Relaxed surfaces of Sc5As2S (Pnma)

Miller indices refer to the conventional cell with roughly a = 10.7 Å, b = 8.0 Å, c = 7.1 Å. A slab's termination, or an adsorbate's site, needn't be the most stable one. Unless it was free, the lattice is the bulk crystal's, which may come from another functional.

A (101) slab (16 As, 8 S and 40 Sc atoms), relaxed in r2SCAN with the first 24 atoms held:
64
Lattice="7.9236 0 0 0 12.8743 0 0 0 25.978" pbc="T T F"
Sc 5.943 0.114 10.956
Sc 1.981 6.562 10.963
Sc 5.943 6.312 11.314
Sc 1.981 12.761 11.321
As 4.023 8.261 11.736
As 7.863 8.261 11.736
Sc 5.943 3.161 11.96
Sc 1.981 3.188 12.078
As 4.023 1.255 12.59
As 7.863 1.255 12.59
Sc 4.336 11.035 12.571
Sc 7.549 11.035 12.571
Sc 0.374 5.825 13.388
Sc 3.588 5.825 13.388
S 1.981 11.064 13.624
Sc 5.943 8.416 13.737
Sc 1.981 8.535 13.716
S 5.943 4.844 13.768
S 1.981 4.079 14.446
Sc 5.943 0.388 14.499
Sc 1.981 0.507 14.477
S 5.943 10.733 14.591
Sc 4.336 3.097 14.827
Sc 7.549 3.097 14.827
Sc 0.047 10.054 7.436
Sc 3.915 10.054 7.436
S 1.981 2.206 7.639
S 5.943 8.541 7.609
Sc 1.981 12.526 7.853
Sc 5.943 12.462 7.884
S 1.981 7.293 8.382
Sc 1.981 4.56 8.569
Sc 5.943 4.371 8.799
S 5.943 1.882 8.863
Sc 4.382 7.136 8.965
Sc 7.503 7.136 8.965
Sc 0.414 1.894 9.64
Sc 3.548 1.894 9.64
As 0.049 11.664 9.659
As 3.913 11.664 9.659
Sc 1.981 9.572 9.907
Sc 5.943 9.682 10.102
As 0.09 4.61 10.545
As 3.872 4.61 10.545
As 0.048 7.67 15.597
As 3.914 7.67 15.597
Sc 0.357 10.749 15.616
Sc 3.604 10.749 15.616
Sc 5.943 5.736 16.12
Sc 1.981 5.746 16.286
As 0.029 0.639 16.494
As 3.933 0.639 16.494
Sc 5.943 8.941 17.003
Sc 1.981 2.58 17.126
Sc 1.981 8.841 17.292
Sc 5.943 2.429 17.365
As 4.007 4.311 17.528
As 7.879 4.311 17.528
Sc 5.943 11.971 17.838
Sc 1.981 12.005 17.892
Sc 4.103 6.879 18.396
Sc 7.782 6.879 18.396
As 3.996 10.188 18.401
As 7.889 10.188 18.401

A (111) slab (24 As, 12 S and 60 Sc atoms), relaxed in r2SCAN with the first 32 atoms held:
96
Lattice="10.6611 0 0 4.7721 11.9572 0 0 0 28.2721" pbc="T T F"
As 13.345 7.823 12.202
Sc 5.53 8.251 12.291
Sc 7.088 4.761 12.56
S 9.519 5.671 12.677
Sc 10.861 8.982 12.652
Sc 13.675 10.679 12.682
Sc 4.146 0.325 12.765
Sc 4.002 5.468 12.808
As 10.273 1.507 12.885
As 8.015 9.312 12.938
Sc 6.1 11.305 13.095
Sc 7.461 1.695 13.261
S 11.244 11.324 13.335
As 4.942 2.995 13.621
Sc 2.13 2.582 13.7
Sc 11.846 5.8 13.785
Sc 9.477 3.807 14.487
Sc 8.531 7.025 14.572
As 5.719 6.612 14.651
S 4.189 10.24 14.937
Sc 3.2 7.912 15.011
Sc 9.333 10.259 15.178
As 2.647 0.295 15.334
As 11.05 8.1 15.387
Sc 6.659 4.139 15.464
Sc 6.515 9.282 15.507
Sc 10.461 0.625 15.62
S 11.803 3.936 15.595
Sc 12.419 10.885 15.59
Sc 3.573 4.846 15.712
Sc 5.131 1.356 15.982
As 7.977 1.784 16.07
As 7.624 10.218 7.494
Sc 10.511 10.504 7.583
Sc 11.996 7.343 7.827
S 1.148 1.735 7.858
Sc 8.834 7.847 7.926
S 3.758 8.07 7.888
Sc 3.511 0.987 7.994
Sc 6.417 1.896 8.019
Sc 5.169 11.329 8.066
As 12.96 11.763 8.145
As 4.483 3.808 8.168
Sc 9.463 2.552 8.31
Sc 1.734 4.024 8.672
As 9.843 5.318 8.723
Sc 7.003 4.888 8.98
Sc 6.02 8.246 9.018
Sc 3.675 6.169 9.649
As 10.54 8.972 9.85
Sc 13.335 9.386 9.834
Sc 8.014 10.236 10.27
S 4.011 0.622 10.367
Sc 9.249 0.595 10.514
Sc 1.564 1.35 10.599
As 7.404 2.645 10.567
As 5.188 10.477 10.631
Sc 11.492 6.509 10.673
Sc 11.199 11.709 10.663
Sc 4.61 2.946 10.813
S 5.961 6.309 10.804
Sc 8.39 7.195 10.913
Sc 9.93 3.703 11.206
As 2.112 4.131 11.344
As 8.55 5.476 16.928
Sc 11.392 5.904 17.066
Sc 2.271 2.412 17.359
S 4.7 3.298 17.468
Sc 6.051 6.661 17.459
Sc 9.831 3.098 17.599
Sc 4.234 9.855 17.609
As 10.245 11.087 17.641
As 3.257 6.962 17.705
Sc 9.097 8.257 17.673
Sc 12.073 9.012 17.758
S 6.65 8.985 17.906
Sc 7.419 11.329 18.002
Sc 7.987 0.221 18.439
As 10.782 0.635 18.422
Sc 6.986 3.438 18.623
Sc 4.641 1.361 19.254
Sc 3.658 4.719 19.292
As 11.479 4.289 19.549
Sc 8.927 5.583 19.6
Sc 11.86 7.055 19.963
As 6.178 5.799 20.105
As 13.134 9.801 20.127
Sc 10.264 10.235 20.206
Sc 1.827 1.759 20.347
Sc 4.244 7.711 20.253
Sc 7.15 8.62 20.278
S 6.903 1.537 20.384
Sc 9.326 2.264 20.445
S 9.514 7.872 20.414
Sc 4.922 11.06 20.689
As 7.809 11.346 20.778

A (201) slab (24 As, 12 S and 60 Sc atoms), relaxed in r2SCAN with the first 37 atoms held:
96
Lattice="7.9236 0 0 0 17.8431 0 0 0 27.6821" pbc="T T F"
As 4.023 6.403 11.503
As 7.863 6.403 11.503
Sc 5.943 8.41 11.543
Sc 1.981 8.396 11.663
Sc 1.981 11.949 11.734
Sc 5.943 11.597 11.982
Sc 5.943 15.15 12.054
Sc 1.981 15.135 12.174
As 0.061 17.142 12.214
As 3.901 17.142 12.214
S 5.943 2.535 12.259
Sc 5.943 4.95 13.014
Sc 1.981 5.069 13.033
As 4.023 13.294 13.029
As 7.863 13.294 13.029
Sc 0.374 2.211 13.261
Sc 3.588 2.211 13.261
S 5.943 9.395 13.808
Sc 0.374 10.447 13.776
Sc 3.588 10.447 13.776
Sc 5.943 0.168 13.866
Sc 1.981 17.675 14.135
Sc 4.336 7.396 14.225
Sc 7.549 7.396 14.225
S 1.981 8.448 14.193
Sc 4.336 15.632 14.74
Sc 7.549 15.632 14.74
As 0.061 4.549 14.972
As 3.901 4.549 14.972
Sc 5.943 12.774 14.968
Sc 1.981 12.893 14.987
S 1.981 15.308 15.742
As 4.023 0.701 15.787
As 7.863 0.701 15.787
Sc 5.943 2.708 15.828
Sc 1.981 2.693 15.948
Sc 1.981 6.246 16.019
Sc 1.981 17.653 7.468
Sc 5.943 17.18 7.768
Sc 1.981 2.981 7.954
Sc 5.943 3.004 7.951
As 0.061 4.847 8.05
As 3.901 4.847 8.05
S 5.943 8.134 8.443
As 4.018 1.113 8.746
As 7.867 1.113 8.746
Sc 1.981 10.747 8.801
Sc 0.442 8.021 8.905
Sc 3.52 8.021 8.905
Sc 5.943 10.558 8.937
S 5.943 15.004 9.283
Sc 5.943 5.842 9.476
Sc 0.356 16.184 9.57
Sc 3.606 16.184 9.57
Sc 1.981 5.537 9.815
S 1.981 14.064 9.78
Sc 4.369 13.105 10.022
Sc 7.516 13.105 10.022
Sc 4.334 3.482 10.502
Sc 7.552 3.482 10.502
Sc 5.943 0.657 10.676
Sc 1.981 0.754 10.723
As 0.085 10.272 10.729
As 3.877 10.272 10.729
S 1.981 3.166 11.458
Sc 5.943 5.948 16.157
Sc 5.943 9.449 16.352
Sc 1.981 9.441 16.54
As 0.061 11.447 16.514
As 3.901 11.447 16.514
S 5.943 14.667 16.502
Sc 5.943 17.046 17.237
As 4.043 7.561 17.263
As 7.842 7.561 17.263
Sc 1.981 17.157 17.376
Sc 0.35 14.378 17.499
Sc 3.612 14.378 17.499
Sc 0.228 4.665 17.964
Sc 3.734 4.665 17.964
Sc 5.943 12.315 18.197
Sc 4.138 1.491 18.453
Sc 7.747 1.491 18.453
S 5.943 3.274 18.481
S 1.981 2.866 18.598
Sc 1.981 12.03 18.559
Sc 1.981 7.251 19.053
Sc 4.404 9.825 19.08
Sc 7.481 9.825 19.08
Sc 5.943 7.118 19.187
As 3.971 16.681 19.185
As 7.915 16.681 19.185
S 1.981 9.696 19.524
As 4.037 13.059 19.966
As 7.848 13.059 19.966
Sc 1.981 14.94 20.042
Sc 5.943 14.991 20.017

A (302) slab (40 As, 20 S and 100 Sc atoms), relaxed in r2SCAN with the first 52 atoms held:
160
Lattice="7.9236 0 0 0 30.2882 0 0 0 27.3585" pbc="T T F"
Sc 5.943 18.78 11.541
Sc 5.943 15.563 11.557
Sc 0.374 27.333 11.611
Sc 3.588 27.333 11.611
S 1.981 3.351 11.651
Sc 1.981 15.566 11.678
Sc 4.336 2.314 11.831
Sc 7.549 2.314 11.831
Sc 5.943 7.743 11.806
Sc 1.981 7.864 11.808
As 4.023 13.571 11.801
As 7.863 13.571 11.801
S 1.981 10.362 12.213
As 4.023 20.608 12.337
As 7.863 20.608 12.337
Sc 5.943 25.396 12.498
Sc 1.981 25.102 12.812
As 0.061 29.89 12.974
As 3.901 29.89 12.974
S 5.943 9.848 13.097
As 0.061 6.639 13.51
As 3.901 6.639 13.51
Sc 5.943 12.346 13.502
Sc 1.981 12.467 13.505
Sc 0.374 17.896 13.479
Sc 3.588 17.896 13.479
Sc 5.943 4.644 13.633
S 5.943 16.859 13.66
Sc 4.336 23.165 13.7
Sc 7.549 23.165 13.7
Sc 1.981 1.43 13.769
Sc 1.981 4.646 13.754
Sc 5.943 1.116 14.065
Sc 0.374 9.669 14.135
Sc 3.588 9.669 14.135
Sc 5.943 28.188 14.081
S 1.981 15.976 14.175
Sc 1.981 28.191 14.202
Sc 5.943 20.367 14.33
Sc 1.981 20.488 14.332
As 4.023 26.195 14.325
As 7.863 26.195 14.325
Sc 4.336 14.938 14.355
Sc 7.549 14.938 14.355
S 1.981 22.986 14.737
As 4.023 2.944 14.861
As 7.863 2.944 14.861
Sc 5.943 7.733 15.022
Sc 1.981 7.438 15.336
As 0.061 12.226 15.498
As 3.901 12.226 15.498
S 5.943 22.473 15.621
Sc 5.943 0.182 7.481
Sc 1.981 30.092 7.74
As 0.03 4.665 8.156
As 3.931 4.665 8.156
Sc 0.257 23.178 8.449
Sc 3.705 23.178 8.449
Sc 1.981 17.482 8.526
S 1.981 21.317 8.544
S 5.943 21.837 8.472
Sc 5.943 6.338 8.616
Sc 1.981 6.415 8.571
As 0.069 11.61 8.595
As 3.892 11.61 8.595
S 5.943 14.901 8.555
Sc 4.366 28.228 8.649
Sc 7.52 28.228 8.649
Sc 5.943 9.792 8.709
Sc 5.943 17.377 8.677
Sc 1.981 9.742 8.771
Sc 5.943 3.045 9.008
Sc 0.438 14.807 9.011
Sc 3.524 14.807 9.011
Sc 1.981 3.023 9.095
As 4.006 0.905 9.27
As 7.879 0.905 9.27
Sc 4.198 20.094 9.36
Sc 7.688 20.094 9.36
Sc 5.943 25.464 9.355
Sc 1.981 25.553 9.428
S 1.981 28.077 9.647
As 3.999 8.026 9.807
As 7.886 8.026 9.807
Sc 5.943 12.759 9.886
Sc 1.981 12.495 10.274
As 0.081 17.305 10.496
As 3.881 17.305 10.496
S 5.943 27.557 10.645
Sc 0.27 5.309 10.908
Sc 3.692 5.309 10.908
Sc 1.981 22.264 11.034
As 0.049 24.295 10.985
As 3.913 24.295 10.985
Sc 5.943 30.045 10.974
Sc 1.981 30.17 10.953
Sc 5.943 22.296 11.07
S 5.943 4.132 11.225
Sc 4.33 10.543 11.208
Sc 7.555 10.543 11.208
Sc 1.981 19.053 11.367
Sc 0.272 0.264 15.984
Sc 3.69 0.264 15.984
As 0.057 19.25 16.017
As 3.905 19.25 16.017
Sc 5.943 24.964 16.054
Sc 1.981 25.06 16.115
Sc 4.266 5.496 16.247
Sc 7.62 5.496 16.247
Sc 1.981 14.056 16.247
Sc 5.943 17.252 16.178
S 5.943 29.297 16.292
Sc 1.981 17.276 16.355
Sc 5.943 13.749 16.511
Sc 0.365 22.287 16.635
Sc 3.597 22.287 16.635
S 1.981 28.832 16.605
Sc 5.943 10.521 16.741
Sc 1.981 2.733 16.783
Sc 1.981 10.533 16.773
As 3.989 8.495 16.872
As 7.896 8.495 16.872
Sc 4.144 27.487 16.941
Sc 7.742 27.487 16.941
Sc 5.943 2.697 16.975
S 1.981 5.133 17.392
As 4.046 15.515 17.353
As 7.839 15.515 17.353
Sc 5.943 20.327 17.557
Sc 1.981 20.071 17.936
As 0.024 24.795 18.076
As 3.938 24.795 18.076
S 5.943 4.851 18.201
Sc 5.943 7.351 18.428
Sc 0.339 12.784 18.443
Sc 3.623 12.784 18.443
As 0.039 1.586 18.456
As 3.923 1.586 18.456
Sc 1.981 7.277 18.533
Sc 4.406 18.022 18.843
Sc 7.479 18.022 18.843
Sc 5.943 29.906 18.752
Sc 1.981 29.93 18.85
Sc 0.336 4.252 19.088
Sc 3.626 4.252 19.088
S 5.943 11.696 19.084
Sc 1.981 23.024 19.136
Sc 5.943 23.08 19.1
Sc 1.981 15.455 19.161
As 4.033 21.206 19.241
As 7.853 21.206 19.241
Sc 4.228 9.74 19.342
Sc 7.658 9.74 19.342
Sc 5.943 15.342 19.321
S 1.981 17.93 19.255
Sc 1.981 26.513 19.254
Sc 5.943 26.45 19.288
S 1.981 11.042 19.387
As 3.982 28.208 19.663
As 7.904 28.208 19.663

A (110) slab (16 As, 8 S and 40 Sc atoms), relaxed in r2SCAN with the first 24 atoms held:
64
Lattice="7.1327 0 0 0 13.3288 0 0 0 27.3683" pbc="T T F"
As 0.513 7.095 11.549
As 3.053 0.503 11.647
S 3.072 9.901 12.014
Sc 3.782 3.137 12.087
Sc 0.215 9.791 12.095
S 6.639 3.027 12.169
As 6.62 12.424 12.536
As 4.079 5.832 12.634
Sc 1.355 4.679 12.945
Sc 0.984 1.375 13.39
Sc 2.499 7.969 13.442
Sc 2.212 11.789 13.547
Sc 4.921 10.158 13.821
Sc 4.634 0.649 13.927
Sc 6.149 7.243 13.978
Sc 5.778 3.939 14.423
As 3.053 2.786 14.734
As 0.513 9.523 14.833
S 0.494 5.592 15.199
Sc 3.351 5.481 15.281
Sc 6.917 12.157 15.273
S 4.06 12.046 15.355
As 4.079 8.115 15.722
As 6.62 1.523 15.82
Sc 4.736 9.25 7.93
Sc 6.076 2.616 7.962
Sc 4.932 5.916 8.064
Sc 5.856 12.584 8.098
As 3.345 11.528 8.247
As 0.326 4.798 8.435
S 3.043 7.524 8.636
S 0.588 0.91 8.735
Sc 3.327 0.817 8.781
Sc 0.224 7.44 8.788
As 3.954 3.5 9.315
As 6.722 10.173 9.408
Sc 2.217 9.591 9.706
Sc 2.534 5.655 10.293
Sc 1.088 12.408 10.347
Sc 1.304 2.776 10.354
Sc 5.784 1.11 10.664
Sc 6.045 5.022 10.778
Sc 4.613 11.534 10.771
Sc 4.887 8.146 10.934
Sc 2.246 0.472 16.434
Sc 1.088 3.597 16.59
Sc 2.52 10.414 16.597
Sc 1.349 7.508 16.705
Sc 5.829 5.843 17.014
Sc 6.045 9.539 17.021
Sc 4.599 2.963 17.075
Sc 4.916 12.356 17.662
As 0.41 11.774 17.96
As 3.178 5.119 18.053
Sc 6.909 1.178 18.58
S 6.545 7.709 18.633
Sc 3.806 7.802 18.587
S 4.09 1.094 18.732
As 6.807 3.82 18.934
As 3.788 10.419 19.121
Sc 2.2 2.703 19.304
Sc 1.277 9.363 19.271
Sc 1.056 6.002 19.407
Sc 2.397 12.697 19.438

A (212) slab (32 As, 16 S and 80 Sc atoms), relaxed in r2SCAN:
128
Lattice="12.8743 0 0 -3.9517 16.9231 0 0 0 26.7181" pbc="T T F"
Sc 8.458 2.457 7.618
Sc 5.83 4.548 7.942
Sc 0.831 6.913 7.886
As 2.712 4.911 7.961
S 8.64 15.403 8.174
Sc 4.098 7.21 8.293
As -0.623 9.142 8.397
Sc 11.112 0.532 8.568
Sc -2.857 13.369 8.628
As 8.554 5.107 8.65
Sc 10.396 7.102 8.654
Sc 5.883 1.587 8.973
Sc 0.797 3.202 9.035
Sc 4.39 16.063 9.026
Sc 7.062 7.332 9.234
As 5.189 9.479 9.192
As 2.627 1.272 9.297
Sc 2.227 9.297 9.323
S 2.169 11.845 9.416
S 8.27 11.9 9.532
S 1.948 16.069 9.452
Sc 10.037 10.133 9.646
Sc 10.571 3.538 9.651
Sc -0.295 11.667 9.683
As -0.551 5.595 9.828
Sc 7.146 14.205 9.891
Sc 3.834 3.541 10.039
As 8.643 1.595 10.128
Sc 4.484 11.855 10.288
Sc -3.178 16.33 10.337
Sc 2.196 6.201 10.493
As 5.185 5.916 10.596
As -1.218 14.223 10.617
Sc 7.128 3.872 10.753
S 8.827 8.143 10.807
Sc 1.896 13.954 10.751
Sc -0.432 8.087 10.956
Sc 0.04 16.646 10.978
As 12.219 1.796 11.108
Sc 7.162 10.176 11.176
Sc 9.799 5.814 11.422
As 4.634 14.5 11.358
Sc 6.295 16.748 11.468
Sc 4.391 8.416 11.64
Sc 9.618 12.661 11.71
S 1.869 8.41 11.776
Sc 1.884 10.962 11.939
Sc 7.06 0.029 11.958
Sc 2.064 1.81 12.021
As 5.21 2.108 11.959
As -1.259 10.654 11.985
S 2.145 4.378 12.279
Sc -0.364 4.39 12.353
Sc 7.111 7.003 12.445
As 8.238 15.042 12.457
Sc 9.808 2.763 12.56
Sc 6.46 12.935 12.675
Sc -0.124 13.031 12.818
As 4.576 10.969 12.925
Sc 4.46 4.664 13.037
S 8.072 4.651 13.01
Sc 9.69 8.921 13.12
Sc -1.866 15.662 13.113
As 1.226 15.4 13.284
As -1.226 6.859 13.434
Sc 1.866 6.598 13.605
Sc 3.184 13.339 13.599
S 8.754 0.685 13.708
Sc 12.367 0.672 13.681
As 8.299 11.29 13.793
Sc 0.124 9.228 13.901
Sc 6.415 9.324 14.043
Sc 7.018 2.573 14.158
As 4.636 7.217 14.261
Sc 5.764 15.257 14.273
Sc 4.316 0.946 14.365
S 1.807 0.958 14.439
Sc 1.888 3.526 14.697
As 1.259 11.605 14.733
As 11.617 3.228 14.759
Sc 9.766 5.307 14.76
Sc -1.884 11.297 14.779
S -1.869 13.849 14.943
Sc 3.256 9.598 15.008
Sc 8.483 13.843 15.078
Sc 6.58 5.512 15.25
Sc 3.076 16.445 15.297
As 8.24 7.76 15.36
Sc 5.713 12.084 15.542
As 4.607 3.541 15.61
Sc -0.04 5.613 15.741
Sc 0.432 14.173 15.763
S 4.047 14.116 15.911
Sc 9.698 1.465 15.965
Sc -1.896 8.306 15.967
As 1.218 8.036 16.101
As 7.689 16.343 16.122
Sc -2.196 16.058 16.225
Sc 3.178 5.929 16.382
Sc 8.391 10.404 16.43
As 8.183 3.741 16.59
Sc 0.118 1.795 16.679
Sc 5.728 8.055 16.827
As 0.551 16.665 16.89
Sc 0.295 10.593 17.035
Sc 6.255 1.798 17.067
Sc 2.837 12.126 17.073
S 4.604 10.36 17.186
S 10.926 6.19 17.266
S -2.169 10.414 17.302
As 1.325 4.064 17.421
Sc -2.227 12.963 17.395
As 7.686 12.781 17.526
Sc 5.813 14.927 17.484
Sc 3.155 2.134 17.683
Sc 10.943 3.749 17.745
Sc 8.484 6.197 17.692
As 8.272 0.229 18.068
Sc 2.857 8.89 18.09
Sc 2.479 15.157 18.064
Sc 5.714 4.804 18.15
As 0.623 13.118 18.321
Sc 8.777 15.049 18.425
S 4.235 6.857 18.544
As 1.24 0.425 18.757
Sc 10.996 0.789 18.776
Sc -0.831 15.346 18.832
Sc 8.368 2.88 19.1
